Relaxed surfaces of Cs4KSnWO3F9 (Pm)

Miller indices refer to the conventional cell with roughly a = 6.5 Å, b = 6.4 Å, c = 9.3 Å, beta = 89.8°. A slab's termination, or an adsorbate's site, needn't be the most stable one. Unless it was free, the lattice is the bulk crystal's, which may come from another functional.

A (101) slab (16 Cs, 36 F, 4 K, 12 O, 4 Sn and 4 W atoms), relaxed in r2SCAN with the first 34 atoms held:
76
Lattice="11.2717 0 0 0 12.8167 0 0 0 27.0282" pbc="T T F"
F 2.695 1.818 11.97
F 0.261 3.204 11.964
F 2.695 4.59 11.97
F 2.695 8.226 11.97
F 0.261 9.613 11.964
F 2.695 10.999 11.97
F 6.106 0 12.069
Cs 11.251 0 12.074
F 8.325 1.34 12.067
F 8.325 5.068 12.067
F 6.106 6.408 12.069
Cs 11.251 6.408 12.074
F 8.325 7.748 12.067
F 8.325 11.477 12.067
Cs 5.668 3.204 12.169
Cs 5.668 9.613 12.169
K 9.395 3.204 13.514
K 9.395 9.613 13.514
Cs 7.481 0 14.776
Cs 1.863 3.204 14.797
Cs 7.481 6.408 14.776
Cs 1.863 9.613 14.797
F 4.802 1.819 15.012
F 7.235 3.204 15.01
F 4.802 4.589 15.012
F 4.802 8.228 15.012
F 7.235 9.613 15.01
F 4.802 10.997 15.012
O 10.447 1.378 15.117
O 10.447 5.03 15.117
O 10.447 7.786 15.117
O 10.447 11.439 15.117
O 1.55 0 15.198
O 1.55 6.408 15.198
K 5.749 3.204 8.375
Cs 9.242 9.613 9.473
Cs 9.455 3.204 9.641
F 1.12 1.802 9.702
F 3.582 3.204 9.696
F 1.12 4.606 9.702
F 1.082 8.188 9.724
F 3.54 9.613 9.729
F 1.082 11.037 9.724
O 6.756 1.4 9.805
O 6.756 5.008 9.805
O 6.772 7.773 9.83
O 6.772 11.452 9.83
O 9.161 0.015 9.871
O 9.161 6.394 9.871
Cs 3.921 6.551 9.882
Cs 3.921 12.674 9.882
W 7.558 0.004 10.61
W 7.558 6.405 10.61
Sn 1.913 3.204 10.811
Sn 1.886 9.613 10.803
W 11.218 0.004 15.952
W 11.218 6.404 15.952
Sn 5.617 3.204 16.181
Sn 5.591 9.613 16.172
Cs 3.593 0.145 17.236
Cs 3.593 6.263 17.236
F 6.423 1.777 17.252
F 3.957 3.204 17.253
F 6.423 4.631 17.252
F 0.783 7.856 17.337
F 6.384 8.205 17.273
F 3.921 9.613 17.294
F 6.384 11.02 17.273
F 0.783 11.369 17.337
F 0.713 1.237 17.392
F 0.713 5.171 17.392
F 9.773 6.492 17.369
Cs 9.364 9.613 17.382
F 9.773 12.733 17.369
Cs 9.642 3.204 17.571
K 1.786 9.613 18.681

A (011) slab (16 Cs, 36 F, 4 K, 12 O, 4 Sn and 4 W atoms), relaxed in r2SCAN with the first 34 atoms held:
76
Lattice="11.268 0 0 -0.069 12.9499 0 0 0 26.9221" pbc="T T F"
F 5.252 6.224 11.896
F 5.217 12.699 11.896
O 2.985 1.236 11.986
F 8.569 1.79 11.963
F 10.994 3.193 11.96
F 8.555 4.565 11.962
F 2.995 4.951 11.96
O 2.95 7.711 11.986
F 8.535 8.265 11.963
F 10.959 9.668 11.96
F 8.52 11.04 11.962
F 2.96 11.426 11.96
Cs 5.604 3.218 12.129
Cs 11.219 6.428 12.127
Cs 5.57 9.693 12.129
Cs 11.185 12.903 12.127
K 1.897 3.147 13.461
K 1.863 9.622 13.461
Cs 9.413 3.254 14.762
Cs 3.771 6.384 14.768
Cs 9.378 9.729 14.762
Cs 3.736 12.859 14.768
O 0.908 1.225 14.99
F 6.501 1.779 14.954
F 4.058 3.157 14.955
F 6.485 4.554 14.955
F 0.874 4.94 15.027
O 9.797 6.269 15.039
O 0.873 7.7 14.99
F 6.467 8.254 14.954
F 4.024 9.632 14.955
F 6.45 11.029 14.955
F 0.84 11.415 15.027
O 9.763 12.744 15.039
K 5.515 3.154 8.355
Cs 2 9.759 9.451
Cs 1.775 3.301 9.606
O 4.548 1.284 9.723
F 10.15 1.781 9.7
F 7.675 3.174 9.684
F 10.13 4.589 9.697
O 4.512 7.686 9.73
F 10.154 8.231 9.725
F 7.684 9.649 9.718
F 10.139 11.085 9.719
F 4.52 4.902 9.767
O 2.133 6.273 9.786
Cs 7.318 6.56 9.847
F 4.454 11.477 9.818
Cs 7.276 12.728 9.845
O 2.091 12.814 9.782
W 3.616 0.126 10.731
W 3.579 6.59 10.749
Sn 9.343 3.18 10.803
Sn 9.337 9.656 10.793
W 0.006 0.096 16.035
W 11.218 6.591 16.047
Sn 5.677 3.16 16.121
Sn 5.669 9.637 16.111
Cs 7.712 0.091 17.09
F 1.637 6.273 17.133
Cs 7.643 6.269 17.094
F 1.586 12.622 17.136
F 4.881 1.726 17.191
F 7.333 3.177 17.193
F 4.868 4.586 17.195
F 10.643 4.996 17.193
O 10.535 7.753 17.228
F 4.887 8.22 17.212
F 7.341 9.642 17.23
F 4.871 11.035 17.221
F 10.549 11.336 17.205
O 10.609 1.174 17.258
Cs 1.927 9.674 17.288
Cs 1.718 3.239 17.438
K 9.499 9.612 18.578

A (10-1) slab (16 Cs, 36 F, 4 K, 12 O, 4 Sn and 4 W atoms), relaxed in r2SCAN with the first 34 atoms held:
76
Lattice="11.3404 0 0 0 12.8167 0 0 0 26.9636" pbc="T T F"
O 8.923 0 11.987
F 6.584 1.34 11.979
F 1.008 1.818 11.951
F 3.446 3.204 11.969
F 1.008 4.59 11.951
F 6.584 5.068 11.979
O 8.923 6.408 11.987
F 6.584 7.748 11.979
F 1.008 8.226 11.951
F 3.446 9.613 11.969
F 1.008 10.999 11.951
F 6.584 11.477 11.979
Cs 3.751 0 12.119
Cs 9.407 3.204 12.143
Cs 3.751 6.408 12.119
Cs 9.407 9.613 12.143
K 5.594 3.204 13.482
K 5.594 9.613 13.482
Cs 7.585 0 14.73
Cs 7.585 6.408 14.73
Cs 1.844 3.204 14.811
Cs 1.844 9.613 14.811
O 4.451 1.378 15.021
F 10.217 1.819 14.976
F 7.785 3.204 14.956
F 10.217 4.589 14.976
O 4.451 5.03 15.021
O 4.451 7.786 15.021
F 10.217 8.228 14.976
F 7.785 9.613 14.956
F 10.217 10.997 14.976
O 4.451 11.439 15.021
F 2.088 0 15.188
F 2.088 6.408 15.188
K 9.28 3.204 8.355
Cs 5.779 9.613 9.527
O 8.207 1.407 9.739
F 2.598 1.797 9.697
F 0.138 3.204 9.677
Cs 5.585 3.204 9.681
F 2.598 4.611 9.697
O 8.207 5.002 9.739
F 2.643 8.185 9.723
F 0.191 9.613 9.707
F 2.643 11.04 9.723
Cs 11.211 6.545 9.828
O 8.195 7.767 9.752
O 8.195 11.458 9.752
Cs 11.211 12.68 9.828
F 5.809 0.029 9.912
F 5.809 6.38 9.912
W 7.67 0.005 10.731
W 7.67 6.404 10.731
Sn 1.807 3.204 10.804
Sn 1.836 9.613 10.797
W 3.966 0.006 16.053
Sn 9.397 3.204 16.14
W 3.966 6.402 16.053
Sn 9.426 9.613 16.132
Cs 0.092 0.146 17.189
F 2.866 1.259 17.244
F 8.576 1.779 17.201
F 11.041 3.204 17.232
F 8.576 4.63 17.201
F 2.866 5.15 17.244
Cs 0.092 6.262 17.189
F 8.619 8.207 17.225
F 8.619 11.018 17.225
O 5.249 6.436 17.254
F 2.862 7.831 17.25
Cs 5.676 9.613 17.307
F 11.086 9.613 17.267
F 2.862 11.394 17.25
O 5.249 12.79 17.254
Cs 5.412 3.204 17.501
K 1.914 9.613 18.613

A (11-2) slab (16 Cs, 36 F, 4 K, 12 O, 4 Sn and 4 W atoms), relaxed in r2SCAN with the first 30 atoms held:
76
Lattice="9.1101 0 0 0.137 13.0251 0 0 0 28.9138" pbc="T T F"
Cs 6.889 0.034 12.846
W 4.531 3.145 12.829
K 0.119 3.33 12.846
O 2.766 3.398 12.849
F 6.639 3.412 12.849
Cs 6.939 6.535 12.831
F 2.764 9.832 12.843
Sn 4.726 9.824 12.84
F 6.686 9.82 12.83
Cs 2.419 13.022 12.81
Cs 2.427 6.571 12.857
O 4.743 2.055 14.201
F 4.754 4.75 14.204
F 4.722 8.4 14.242
F 4.736 11.205 14.232
F 0.078 1.423 14.672
O 0.196 5.222 14.696
F 0.205 11.649 14.683
F 0.292 7.957 14.853
Sn 0.081 -0.001 16.081
F 7.23 0.007 16.084
Cs 2.382 3.234 16.087
Cs 6.884 3.197 16.051
W 9.133 6.345 16.07
K 4.721 6.53 16.087
F 2.131 6.612 16.09
O 7.368 6.599 16.09
Cs 2.431 9.735 16.072
Cs 7.03 9.771 16.098
F 2.178 13.021 16.071
F 0.127 5.049 8.295
F 0.163 8.03 8.31
O 0.231 11.755 8.389
F 0.172 1.567 8.533
Sn 0.144 6.529 9.569
W 9.138 12.953 9.648
K 4.609 0.139 9.657
O 7.222 0.147 9.684
F 2.04 0.191 9.745
Cs 2.257 3.275 9.662
Cs 7.03 3.329 9.698
F 2.106 6.499 9.691
F 7.287 6.557 9.666
Cs 7.239 9.777 9.745
Cs 2.127 9.856 9.779
F 0.113 5.132 11.024
F 0.146 7.885 11.036
F 0.095 1.564 11.075
O 0.241 11.91 11.08
O 4.698 2.028 11.438
F 4.72 8.474 11.412
F 4.725 11.228 11.396
F 4.802 4.747 11.595
F 0.094 1.364 17.49
O 0.236 5.272 17.457
F 0.238 7.954 17.478
F 0.216 11.622 17.521
O 4.796 8.438 17.817
F 4.669 1.898 17.865
F 4.656 4.655 17.87
F 4.816 11.113 17.861
Cs 2.83 12.943 19.132
Cs 6.78 12.923 19.145
F 2.711 3.254 19.233
F 6.637 3.276 19.203
W 4.595 9.515 19.242
O 2.817 9.746 19.224
F 6.746 9.78 19.157
Sn 4.676 3.25 19.332
Cs 2.456 6.415 19.255
Cs 6.872 6.474 19.262
K 0.193 9.713 19.284
F 4.872 11.14 20.398
O 4.814 8.341 20.517
F 4.687 1.753 20.594
F 4.675 4.737 20.597

A (112) slab (16 Cs, 36 F, 4 K, 12 O, 4 Sn and 4 W atoms), relaxed in r2SCAN with the first 30 atoms held:
76
Lattice="9.1101 0 0 -0.0517 12.9659 0 0 0 29.0094" pbc="T T F"
W 4.436 3.229 12.679
Cs 6.79 0.008 12.787
Cs 6.841 6.446 12.849
Cs 2.242 6.471 12.813
Sn 4.537 9.704 12.846
F 6.497 9.714 12.842
Cs 2.236 12.939 12.825
K 0.025 3.215 12.864
O 2.671 3.214 12.933
F 6.545 3.214 12.946
F 2.576 9.701 12.854
F 4.534 11.137 14.245
F 4.66 1.882 14.308
F 4.706 4.473 14.27
F 4.547 8.336 14.25
F 0.025 5.093 14.702
F 0.016 7.893 14.702
O 0.102 1.399 14.788
O 0.089 11.619 14.868
W 9.039 0.044 15.935
Cs 2.231 9.789 16.043
K 4.627 0.03 16.12
Cs 2.333 3.261 16.105
Cs 6.844 3.286 16.068
Sn 0.029 6.518 16.101
F 1.989 6.529 16.097
F 7.178 6.516 16.109
Cs 6.838 9.754 16.08
F 2.037 0.029 16.202
O 7.274 0.029 16.188
F 9.093 1.466 8.273
F -0.021 11.456 8.311
O 0.012 4.991 8.449
O 0.025 7.795 8.427
W 8.924 6.404 9.477
Cs 2.112 3.238 9.57
Cs 6.892 3.182 9.64
Sn -0.047 12.963 9.559
F 1.967 0.043 9.676
K 4.532 6.39 9.676
F 7.098 12.943 9.659
F 1.939 6.384 9.818
O 7.149 6.417 9.757
Cs 1.949 9.634 9.779
Cs 7.087 9.658 9.752
F 9.087 1.418 11.001
F -0.035 11.622 11.036
F 0.033 5.062 11.131
F 0.057 7.671 11.117
F 4.531 8.298 11.407
F 4.528 11.05 11.416
O 4.604 4.58 11.513
O 4.648 1.847 11.602
F 0.202 1.261 17.544
F 0.048 5.162 17.518
F 0.034 7.932 17.529
F 0.096 11.649 17.581
F 4.608 1.861 17.907
F 4.625 4.613 17.903
O 4.618 8.467 17.909
O 4.598 11.197 17.937
W 4.427 9.809 19.064
F 6.622 9.791 19.141
F 6.594 3.233 19.244
Cs 2.623 6.537 19.178
Cs 6.597 6.609 19.204
Cs 2.423 0.064 19.284
F 2.666 3.262 19.268
K 0.032 9.815 19.321
O 2.655 9.791 19.292
Cs 6.756 12.959 19.315
Sn 4.633 3.256 19.367
F 4.753 8.463 20.532
F 4.626 1.769 20.635
F 4.639 4.752 20.632
F 4.798 11.08 20.567
